Relaxed surfaces of Ag3Ge5P6 (I-43m)

Miller indices refer to the conventional cell with roughly a = 10.3 Å. A slab's termination, or an adsorbate's site, needn't be the most stable one. Unless it was free, the lattice is the bulk crystal's, which may come from another functional.

A (211) slab (18 Ag, 30 Ge and 36 P atoms), relaxed in r2SCAN with the first 28 atoms held:
84
Lattice="8.9712 0 0 0 14.6499 0 0 0 26.6134" pbc="T T F"
Ag 4.157 7.325 11.429
Ge 4.261 4.212 11.576
Ge 4.261 10.438 11.576
P 6.682 7.325 11.747
P 6.606 3.582 11.939
P 6.606 11.067 11.939
Ag 4.814 0 12.357
P 0.832 5.62 12.931
P 0.832 9.029 12.931
P 0.701 1.704 13.024
Ge 7.476 5.494 12.95
Ge 7.476 9.156 12.95
P 0.701 12.945 13.024
Ag 7.148 1.429 13.182
Ag 7.148 13.221 13.182
P 3.822 3.582 13.908
P 3.615 7.325 13.915
P 3.822 11.067 13.908
Ge 2.168 0 14.008
Ge 1.495 3.662 14.008
Ge 1.495 10.987 14.008
Ge 1.271 7.325 14.642
Ag 4.814 1.429 14.833
Ag 4.814 13.221 14.833
Ge 4.486 5.494 15.065
Ge 4.486 9.156 15.065
P 6.813 5.447 15.184
P 6.813 9.203 15.184
P 3.982 0 7.248
P 3.69 3.716 7.531
P 3.69 10.934 7.531
Ge 1.645 2.661 7.639
Ge 1.645 11.989 7.639
Ag 1.626 0 7.716
P 6.728 5.475 8.402
P 6.728 9.175 8.402
P 6.87 1.718 8.63
Ge 4.536 1.827 8.585
Ge 4.536 12.823 8.585
P 6.87 12.932 8.63
Ag 1.098 7.325 8.877
Ag 4.295 5.62 9.076
Ag 4.295 9.03 9.076
Ge 7.537 7.325 9.504
P 0.807 3.75 9.636
P 0.807 10.9 9.636
Ge 7.418 3.697 9.718
Ge 7.418 10.953 9.718
P 0.541 0 9.853
Ge 7.145 0 10.336
Ag 2.059 5.644 10.744
Ag 2.059 9.006 10.744
Ge 1.526 1.871 10.854
P 3.856 1.882 10.892
Ge 1.526 12.779 10.854
P 3.856 12.768 10.892
Ag 7.141 0 15.701
P 0.69 0 15.867
Ge 7.242 3.111 15.856
Ge 7.242 11.539 15.856
P 0.614 3.693 16.214
Ag 8.102 7.325 16.19
P 0.614 10.957 16.214
Ge 1.532 1.743 17.122
Ge 1.532 12.907 17.122
P 3.84 1.783 17.174
Ag 1.356 5.905 17.188
Ag 1.356 8.745 17.188
P 3.84 12.867 17.174
P 3.847 5.545 17.325
P 3.847 9.105 17.325
P 6.354 0 18.215
P 6.758 3.675 18.173
P 6.758 10.975 18.173
Ge 5.043 7.325 18.413
Ag 7.591 5.964 18.496
Ag 7.591 8.686 18.496
Ge 4.385 3.606 18.687
Ge 4.385 11.044 18.687
Ge 4.024 0 18.826
Ge 7.515 1.723 19.088
Ge 7.515 12.927 19.088
P 0.781 1.124 19.328
P 0.781 13.526 19.328

A (100) slab (12 Ag, 20 Ge and 24 P atoms), relaxed in r2SCAN:
56
Lattice="10.359 0 0 0 10.359 0 0 0 25.8959" pbc="T T F"
Ge 5.18 0 7.488
Ge 8.495 1.902 7.917
Ge 1.864 8.457 7.917
Ag 0 0 8.048
P 1.657 1.561 8.842
P 8.702 8.799 8.842
P 6.402 1.363 8.978
P 8.965 3.85 9.022
P 1.394 6.509 9.022
P 3.957 8.996 8.978
Ge 2.597 0.04 10.331
Ge 0.104 2.601 10.251
Ge 10.255 7.758 10.251
Ge 7.762 10.319 10.331
Ag 5.255 3.117 10.514
Ag 5.104 7.242 10.514
Ag 7.282 4.95 10.581
Ag 3.077 5.409 10.581
P 9.114 1.298 11.715
P 3.862 1.426 11.719
P 1.462 3.858 11.696
P 8.897 6.501 11.696
P 6.497 8.933 11.719
P 1.246 9.061 11.715
Ag 5.18 5.18 12.432
Ge 7.473 2.898 12.523
Ge 2.886 7.461 12.523
Ge 0 5.18 12.913
Ge 5.18 0 12.983
Ge 2.293 2.281 13.373
Ge 8.066 8.078 13.373
Ag 0 0 13.464
P 6.642 1.321 14.2
P 9.042 3.754 14.177
P 3.934 3.882 14.181
P 6.425 6.477 14.181
P 1.317 6.605 14.177
P 3.717 9.038 14.2
Ag 2.103 0.229 15.315
Ag 8.256 10.13 15.315
Ag 0.076 2.063 15.382
Ag 10.283 8.296 15.382
Ge 5.284 2.579 15.645
Ge 7.777 5.139 15.565
Ge 2.582 5.22 15.565
Ge 5.075 7.78 15.645
P 3.785 1.33 16.874
P 1.222 3.817 16.918
P 9.137 6.542 16.918
P 6.574 9.029 16.874
P 6.837 3.619 17.054
P 3.522 6.74 17.054
Ag 5.18 5.18 17.848
Ge 3.315 3.277 17.979
Ge 7.044 7.082 17.979
Ge 0 5.18 18.407

A (211) slab (18 Ag, 30 Ge and 36 P atoms), relaxed in r2SCAN with the first 35 atoms held:
84
Lattice="8.9712 0 0 0 14.6499 0 0 0 28.0154" pbc="T T F"
Ag 4.157 7.325 11.429
Ge 4.261 4.212 11.576
Ge 4.261 10.438 11.576
P 6.682 7.325 11.747
P 6.606 3.582 11.939
P 6.606 11.067 11.939
Ag 4.814 0 12.357
P 0.832 5.62 12.931
P 0.832 9.029 12.931
P 0.701 1.704 13.024
Ge 7.476 5.494 12.95
Ge 7.476 9.156 12.95
P 0.701 12.945 13.024
Ag 7.148 1.429 13.182
Ag 7.148 13.221 13.182
P 3.822 3.582 13.908
P 3.615 7.325 13.915
P 3.822 11.067 13.908
Ge 2.168 0 14.008
Ge 1.495 3.662 14.008
Ge 1.495 10.987 14.008
Ge 1.271 7.325 14.642
Ag 4.814 1.429 14.833
Ag 4.814 13.221 14.833
Ge 4.486 5.494 15.065
Ge 4.486 9.156 15.065
P 6.813 5.447 15.184
P 6.813 9.203 15.184
Ag 7.148 0 15.658
Ge 7.252 3.113 15.805
Ge 7.252 11.537 15.805
P 0.701 0 15.976
P 0.625 3.742 16.168
P 0.625 10.907 16.168
Ag 7.804 7.325 16.586
P 4.025 0 7.247
P 3.778 3.76 7.602
P 3.778 10.89 7.602
Ge 1.748 2.699 7.728
Ge 1.748 11.951 7.728
Ag 1.688 0 7.757
P 6.824 5.566 8.493
P 6.824 9.084 8.493
P 6.908 1.722 8.649
Ge 4.578 1.819 8.601
Ge 4.578 12.831 8.601
P 6.908 12.928 8.649
Ag 4.375 5.662 9.165
Ag 4.375 8.987 9.165
Ge 7.446 3.715 9.725
P 0.835 3.776 9.687
Ge 7.881 7.325 9.653
P 0.835 10.874 9.687
Ge 7.446 10.935 9.725
P 0.557 0 9.861
Ge 7.17 0 10.349
Ag 1.843 5.92 10.556
Ag 1.843 8.73 10.556
Ge 1.545 1.871 10.867
P 3.872 1.873 10.902
Ge 1.545 12.778 10.867
P 3.872 12.777 10.902
Ge 1.541 1.848 17.185
P 3.866 1.786 17.169
Ag 1.273 5.936 17.193
Ag 1.273 8.714 17.193
Ge 1.541 12.802 17.185
P 3.866 12.864 17.169
P 3.786 5.551 17.308
P 3.786 9.099 17.308
P 6.676 3.717 18.17
P 6.676 10.933 18.17
P 6.61 0 18.298
Ge 4.975 7.325 18.41
Ge 4.332 3.62 18.669
Ge 4.332 11.03 18.669
Ge 4.138 0 18.8
Ag 7.665 5.902 18.797
Ag 7.665 8.748 18.797
Ge 7.755 1.879 18.922
Ge 7.755 12.771 18.922
P 0.938 2.266 19.444
P 0.938 12.384 19.444
Ag 1.593 0 19.911

A (211) slab (18 Ag, 30 Ge and 36 P atoms), relaxed in r2SCAN with the first 35 atoms held:
84
Lattice="8.9712 0 0 0 14.6499 0 0 0 28.0154" pbc="T T F"
Ag 4.157 7.325 11.429
Ge 4.261 4.212 11.576
Ge 4.261 10.438 11.576
P 6.682 7.325 11.747
P 6.606 3.582 11.939
P 6.606 11.067 11.939
Ag 4.814 0 12.357
P 0.832 5.62 12.931
P 0.832 9.029 12.931
P 0.701 1.704 13.024
Ge 7.476 5.494 12.95
Ge 7.476 9.156 12.95
P 0.701 12.945 13.024
Ag 7.148 1.429 13.182
Ag 7.148 13.221 13.182
P 3.822 3.582 13.908
P 3.615 7.325 13.915
P 3.822 11.067 13.908
Ge 2.168 0 14.008
Ge 1.495 3.662 14.008
Ge 1.495 10.987 14.008
Ge 1.271 7.325 14.642
Ag 4.814 1.429 14.833
Ag 4.814 13.221 14.833
Ge 4.486 5.494 15.065
Ge 4.486 9.156 15.065
P 6.813 5.447 15.184
P 6.813 9.203 15.184
Ag 7.148 0 15.658
Ge 7.252 3.113 15.805
Ge 7.252 11.537 15.805
P 0.701 0 15.976
P 0.625 3.742 16.168
P 0.625 10.907 16.168
Ag 7.804 7.325 16.586
P 4.013 0 7.261
P 3.694 3.747 7.642
P 3.694 10.903 7.642
Ag 1.664 0 7.746
Ge 1.672 2.676 7.712
Ge 1.672 11.974 7.712
P 6.764 5.394 8.302
P 6.764 9.255 8.302
P 6.891 1.718 8.639
Ge 4.557 1.825 8.612
Ge 4.557 12.825 8.612
P 6.891 12.932 8.639
Ag 4.36 5.736 9.095
Ag 4.36 8.914 9.095
Ge 6.968 7.325 9.441
Ge 7.441 3.686 9.746
P 0.825 3.792 9.675
P 0.825 10.857 9.675
Ge 7.441 10.964 9.746
P 0.557 0 9.863
Ge 7.167 0 10.341
Ag 1.992 5.842 10.617
Ag 1.992 8.808 10.617
Ge 1.545 1.878 10.864
P 3.872 1.871 10.913
Ge 1.545 12.772 10.864
P 3.872 12.779 10.913
Ge 1.542 1.846 17.183
P 3.868 1.788 17.169
Ag 1.276 5.934 17.195
Ag 1.276 8.716 17.195
Ge 1.542 12.803 17.183
P 3.868 12.862 17.169
P 3.792 5.552 17.309
P 3.792 9.097 17.309
P 6.682 3.722 18.163
P 6.682 10.928 18.163
P 6.611 0 18.308
Ge 4.98 7.325 18.413
Ge 4.338 3.621 18.669
Ge 4.338 11.029 18.669
Ge 4.137 0 18.798
Ag 7.673 5.903 18.8
Ag 7.673 8.746 18.8
Ge 7.762 1.881 18.915
Ge 7.762 12.769 18.915
P 0.944 2.266 19.444
P 0.944 12.384 19.444
Ag 1.595 0 19.91

A (110) slab (12 Ag, 20 Ge and 24 P atoms), relaxed in r2SCAN with the first 23 atoms held:
56
Lattice="8.9712 0 0 -2.9904 8.4581 0 0 0 27.6206" pbc="T T F"
P 6.606 6.39 10.942
P 3.822 8.358 10.942
Ge 1.271 1.797 11.412
P 3.822 5.406 12.647
Ge 4.486 3.172 12.694
Ge 1.495 5.286 12.694
P 6.813 3.153 12.82
P 0.701 7.474 12.82
Ag 7.804 0.825 13.096
Ag -1.823 7.633 13.096
Ge 5.159 0 14.525
Ag 1.167 1.65 14.525
P 3.692 1.968 14.525
P 0.625 4.137 14.525
Ge -1.72 4.864 14.525
Ag 4.814 6.808 14.525
Ag 7.804 0.825 15.954
Ag -1.823 7.633 15.954
P 6.813 3.153 16.229
P 0.701 7.474 16.229
Ge 4.486 3.172 16.356
Ge 1.495 5.286 16.356
P 3.822 5.406 16.403
P 6.566 0.172 7.024
P -2.026 6.248 7.024
Ge 4.355 0.952 7.431
Ge -0.554 4.423 7.431
Ag 1.941 2.744 7.649
Ag 4.462 6.31 7.583
Ag 4.343 3.606 8.758
Ag 1.952 5.296 8.758
P 6.815 3.269 8.857
P 0.81 7.515 8.857
Ge 7.432 1.023 8.954
Ge -1.513 7.348 8.954
P 0.78 1.103 9.087
Ge 4.275 6.046 10.358
P 3.634 2.159 10.789
P 0.824 4.146 10.789
Ge 7.465 4.239 10.866
Ge 1.508 8.451 10.866
Ge 1.212 1.714 17.732
P 6.674 6.41 18.126
P 3.819 8.429 18.126
P 3.567 2.126 18.231
P 0.816 4.072 18.231
Ge 7.463 4.198 18.24
Ge 1.47 8.435 18.24
Ge 4.325 6.117 18.667
Ag 4.503 3.73 19.829
Ag 2.016 5.489 19.829
Ge 7.526 1.226 19.944
Ge -1.353 7.504 19.944
P 0.847 1.197 20.179
P 6.886 3.396 20.326
P 0.906 7.624 20.326

A (111) slab (24 Ag, 40 Ge and 48 P atoms), relaxed in r2SCAN with the first 56 atoms held:
112
Lattice="14.6499 0 0 7.3249 12.6872 0 0 0 24.9145" pbc="T T F"
P 11.067 6.39 10.19
P 18.232 6.39 10.19
P 14.65 12.595 10.19
P 5.62 3.245 10.267
P 9.029 3.245 10.267
P 7.325 6.197 10.267
P 12.945 3.153 10.397
P 16.354 3.153 10.397
P 9.203 9.635 10.397
P 20.097 9.635 10.397
P 10.907 12.587 10.397
P 18.392 12.587 10.397
Ag 13.221 7.633 10.732
Ag 16.079 7.633 10.732
Ag 14.65 10.109 10.732
Ge 14.65 4.864 10.836
Ge 11.537 10.255 10.836
Ge 17.763 10.255 10.836
Ge 5.494 1.057 11.061
Ge 9.156 1.057 11.061
Ge 3.662 4.229 11.061
Ge 10.987 4.229 11.061
Ge 5.494 7.401 11.061
Ge 9.156 7.401 11.061
Ag 1.429 0.825 11.389
Ag 13.221 0.825 11.389
Ag 7.325 11.037 11.389
Ge 7.325 4.229 11.734
P 14.65 4.137 13.181
P 10.907 10.619 13.181
P 18.392 10.619 13.181
P 12.945 7.474 13.257
P 16.354 7.474 13.257
P 14.65 10.426 13.257
P 5.447 1.177 13.388
P 9.203 1.177 13.388
P 3.742 4.129 13.388
P 10.907 4.129 13.388
P 5.62 7.382 13.388
P 9.029 7.382 13.388
Ag 14.65 1.65 13.723
Ag 8.754 11.862 13.723
Ag 20.546 11.862 13.723
Ge 3.113 1.797 13.827
Ge 11.537 1.797 13.827
Ge 7.325 9.093 13.827
Ge 12.819 5.286 14.051
Ge 16.481 5.286 14.051
Ge 10.987 8.458 14.051
Ge 18.312 8.458 14.051
Ge 12.819 11.63 14.051
Ge 16.481 11.63 14.051
Ag 7.325 2.579 14.379
Ag 5.896 5.054 14.379
Ag 8.754 5.054 14.379
Ge 14.65 8.458 14.724
P 3.569 2.06 6.849
P 11.081 2.06 6.849
P 7.325 8.566 6.849
P 12.96 5.337 7.047
P 16.34 5.337 7.047
P 11.102 8.555 7.047
P 18.198 8.555 7.047
P 12.792 11.482 7.047
P 16.507 11.482 7.047
P 14.65 2.185 7.133
P 9.217 11.595 7.133
P 20.083 11.595 7.133
Ge 0 0 7.778
Ge 11.038 6.373 7.804
Ge 18.262 6.373 7.804
Ge 14.65 12.629 7.804
Ag 5.417 3.127 7.91
Ag 9.233 3.127 7.91
Ag 7.325 6.432 7.91
Ge 3.742 0.045 8.02
Ge 10.908 0.045 8.02
Ge 1.91 3.218 8.02
Ge 12.74 3.218 8.02
Ge 5.493 9.424 8.02
Ge 9.157 9.424 8.02
Ag 14.65 6.67 8.426
Ag 13.101 9.352 8.426
Ag 16.198 9.352 8.426
P 3.675 2.122 16.15
P 10.974 2.122 16.15
P 14.65 2.273 16.237
P 7.325 8.443 16.15
P 9.294 11.551 16.237
P 20.006 11.551 16.237
P 12.647 5.29 16.39
P 16.653 5.29 16.39
P 10.904 8.307 16.39
P 18.395 8.307 16.39
P 12.908 11.777 16.39
P 16.392 11.777 16.39
Ge 0 0 16.489
Ag 5.835 3.369 16.571
Ag 8.815 3.369 16.571
Ag 7.325 5.95 16.571
Ag 14.65 6.712 16.722
Ag 13.137 9.331 16.722
Ag 16.162 9.331 16.722
Ge 7.325 0.703 16.778
Ge 4.271 5.992 16.778
Ge 10.379 5.992 16.778
Ge 3.665 0.127 17.426
Ge 10.985 0.127 17.426
Ge 1.943 3.11 17.426
Ge 12.707 3.11 17.426
Ge 5.603 9.449 17.426
Ge 9.047 9.449 17.426

A (411) slab (30 Ag, 50 Ge and 60 P atoms), relaxed in r2SCAN with the first 48 atoms held:
140
Lattice="14.6499 0 0 -7.3249 15.5386 0 0 0 26.6082" pbc="T T F"
Ge -3.662 9.496 11.473
Ge 3.662 9.496 11.473
P -5.447 13.332 11.611
P 5.447 13.332 11.611
Ge 0 8.848 11.656
P 3.582 7.229 12.01
P 11.067 7.229 12.01
P 7.325 7.43 11.961
Ge 7.325 9.884 12.023
Ge 5.494 3.453 12.083
Ge 9.156 3.453 12.083
Ag -1.429 3.832 12.217
Ag 1.429 3.832 12.217
Ag 0 13.138 12.158
Ge -3.113 13.078 12.327
Ge 3.113 13.078 12.327
P 5.62 1.208 12.698
P 9.029 1.208 12.698
P 1.704 1.359 12.752
P 12.945 1.359 12.752
Ag -1.429 6.527 13.17
Ag 1.429 6.527 13.17
P 0 10.795 13.151
Ag 7.325 12.759 13.23
Ge 5.494 6.906 13.304
Ge 9.156 6.906 13.304
P -3.742 10.921 13.315
P 3.742 10.921 13.315
Ge 3.662 0.863 13.915
Ge 10.987 0.863 13.915
Ge 0 0.215 14.098
P 5.447 4.699 14.052
P 9.203 4.699 14.052
P 0 14.336 14.403
Ge 7.325 1.252 14.464
Ge -1.831 10.359 14.525
Ge 1.831 10.359 14.525
P -3.742 14.135 14.452
P 3.742 14.135 14.452
Ag 0 4.506 14.599
Ag 5.896 10.738 14.659
Ag 8.754 10.738 14.659
Ge 3.113 4.446 14.769
Ge 11.537 4.446 14.769
P -1.704 8.114 15.14
P 1.704 8.114 15.14
P 5.62 8.265 15.193
P 9.029 8.265 15.193
Ge 2.82 5.18 7.224
P 5.591 2.879 7.476
P 9.214 3.021 7.458
P 1.867 3.092 7.747
Ge -4.618 14.509 7.73
Ge 4.728 14.62 7.708
Ag 5.607 5.332 7.765
Ag 8.549 5.339 7.838
Ag 7.379 14.625 7.861
P -1.623 4.028 8.062
P 7.337 12.234 8.144
Ge 1.602 8.645 8.206
P -3.578 12.515 8.324
P 3.595 12.712 8.374
Ge 7.44 2.047 8.729
Ag 5.85 7.964 8.693
Ag 8.654 7.898 8.835
Ge -0.883 8.004 8.782
Ge 3.819 2.542 8.906
Ge 11.026 2.838 8.884
Ag 0.022 14.918 8.929
P 1.886 6.412 9.058
P -1.916 5.951 9.162
P 11.033 0.5 9.374
P 3.755 0.271 9.489
Ge 0.217 3.253 9.514
P 0.019 0.773 9.599
Ge -5.471 12.106 9.561
Ge 5.482 12.135 9.554
Ag -1.487 12.451 9.786
Ge 10.461 6.145 9.92
Ag 1.532 12.496 9.851
Ge 4.079 6.1 9.959
Ag 7.072 5.968 10.053
P -1.695 9.788 10.179
P 1.677 9.938 10.274
P 5.592 9.888 10.257
P 9.046 9.872 10.278
P 7.329 3.653 10.661
Ge 12.807 0.035 10.845
Ag 0.081 5.877 10.79
Ge 1.871 0.02 10.853
P 3.592 3.906 10.85
P 11.035 4.022 10.906
Ag 1.838 15.076 10.898
Ag -1.731 14.991 10.97
P -0.041 2.173 15.44
Ag 7.301 3.745 15.403
Ag -5.927 13.592 15.546
Ag 5.911 13.631 15.571
P 3.686 2.298 15.807
P 10.943 2.304 15.801
Ge -1.858 13.83 15.796
Ge 1.861 13.785 15.762
Ge 3.687 7.715 16.418
Ge 10.939 7.743 16.436
Ge 7.344 7.236 16.513
P -2.024 11.586 16.508
P 2.135 11.557 16.502
Ge 0.007 8.251 16.835
Ge 1.653 1.905 16.941
P 3.603 5.441 16.931
P 11.063 5.466 16.937
P 0.006 5.863 16.877
Ag 5.922 1.93 17.037
Ag 8.73 1.936 16.997
Ge 12.924 1.889 16.983
Ag 7.191 11.502 16.989
Ge -4.376 11.229 17.122
Ge 4.486 11.174 17.343
Ag 8.726 4.833 17.447
Ag 5.973 4.914 17.513
Ag 0.053 10.949 17.601
P -5.44 15.154 17.606
P 5.781 15.19 17.653
P -1.657 15.008 17.79
P 1.794 15.039 17.775
P 7.882 9.243 17.913
P 4.198 8.968 18.328
P 10.136 9.087 18.275
Ge 3.893 14.177 18.423
Ge -1.713 5.517 18.476
Ge 1.729 5.494 18.462
P 8.194 13.22 18.513
Ge 0.066 13.532 18.704
P 1.118 3.13 18.857
P -1.127 3.15 18.864
Ge 6.235 7.815 18.97
P -4.537 12.477 19.172
Ge -3.64 14.749 19.203
P 4.152 12.224 19.408
Ge -7.145 15.312 19.441

A (100) slab (24 Ag, 40 Ge and 48 P atoms), relaxed in r2SCAN:
112
Lattice="10.359 0 0 0 20.7181 0 0 0 24.759" pbc="T T F"
Ge 10.319 12.669 6.949
Ge 9.27 18.019 7.304
Ge 3.277 11.093 7.372
Ag 5.033 13.353 7.647
Ag 3.076 15.718 7.674
Ge 8.906 10.593 7.773
Ag 7.09 15.564 7.829
Ag 5.208 17.538 7.977
P 1.081 17.193 8.344
P 3.772 19.507 8.276
P 3.891 9.067 8.41
P 9.022 14.136 8.417
P 7.276 0.729 8.518
P 0.944 1.883 8.515
P 9.632 3.292 8.53
P 0.78 7.239 8.46
P 6.796 11.612 8.48
P 1.342 11.639 8.619
P 8.792 19.808 8.846
P 9.363 8.578 8.894
Ge 2.868 3.018 9.412
Ge 7.362 7.262 9.409
Ge 2.93 13.227 9.496
Ge 7.492 17.826 9.501
Ag 4.813 4.752 9.572
Ag 4.959 15.273 9.573
Ge 5.271 20.618 9.632
Ge 0.038 5.234 9.737
Ge 0.026 15.568 9.662
Ge 5.34 10.291 9.756
Ge 2.237 18.726 9.935
Ge 2.267 8.333 10.091
Ge 8.258 12.633 10.139
Ag 0.27 0.011 10.244
Ge 8.373 2.102 10.274
Ag 10.167 10.491 10.402
P 3.823 1.292 10.899
P 6.564 3.705 10.933
P 3.818 6.554 10.907
P 3.732 16.92 10.923
P 3.834 11.589 11.038
P 1.291 14.133 11.027
P 6.565 14.151 11.022
P 1.372 3.836 11.081
P 8.978 6.536 11.051
P 6.707 8.958 11.07
P 9.103 16.948 11.053
P 6.591 19.354 11.114
Ag 2.033 10.173 12.14
Ag 2.129 0 12.295
Ag 0 2.017 12.38
Ge 5.18 2.489 12.38
Ge 2.656 5.166 12.401
Ge 7.703 5.166 12.358
Ge 5.18 7.766 12.38
Ag 0 8.246 12.38
Ag 0 12.443 12.38
Ge 5.18 12.87 12.38
Ge 2.546 15.562 12.363
Ge 7.813 15.562 12.396
Ge 5.18 18.048 12.38
Ag 0 18.751 12.38
Ag 8.23 0 12.464
Ag 8.326 10.173 12.619
P 3.768 19.354 13.645
P 8.987 3.836 13.678
P 1.381 6.536 13.708
P 3.652 8.958 13.689
P 6.525 11.589 13.721
P 9.068 14.133 13.732
P 3.794 14.151 13.737
P 1.256 16.948 13.706
P 3.795 3.705 13.827
P 6.627 16.92 13.836
P 6.536 1.292 13.86
P 6.541 6.554 13.852
Ag 0.192 10.491 14.358
Ag 10.089 0.011 14.515
Ge 1.986 2.102 14.485
Ge 2.101 12.633 14.62
Ge 8.092 8.333 14.668
Ge 8.122 18.726 14.824
Ge 10.321 5.234 15.022
Ge 5.02 10.291 15.003
Ge 10.333 15.568 15.097
Ge 5.088 20.618 15.127
Ag 5.546 4.752 15.187
Ag 5.4 15.273 15.186
Ge 7.491 3.018 15.347
Ge 2.997 7.262 15.35
Ge 7.429 13.227 15.263
Ge 2.867 17.826 15.258
P 0.996 8.578 15.865
P 1.567 19.808 15.913
P 9.017 11.639 16.14
P 3.083 0.729 16.241
P 9.415 1.883 16.244
P 0.727 3.292 16.229
P 9.579 7.239 16.299
P 6.468 9.067 16.349
P 3.563 11.612 16.279
P 1.338 14.136 16.342
P 9.278 17.193 16.415
P 6.587 19.507 16.484
Ag 5.151 17.538 16.782
Ag 3.27 15.564 16.93
Ge 1.453 10.593 16.986
Ag 5.326 13.353 17.112
Ag 7.283 15.718 17.085
Ge 7.082 11.093 17.387
Ge 1.089 18.019 17.455
Ge 0.04 12.669 17.81
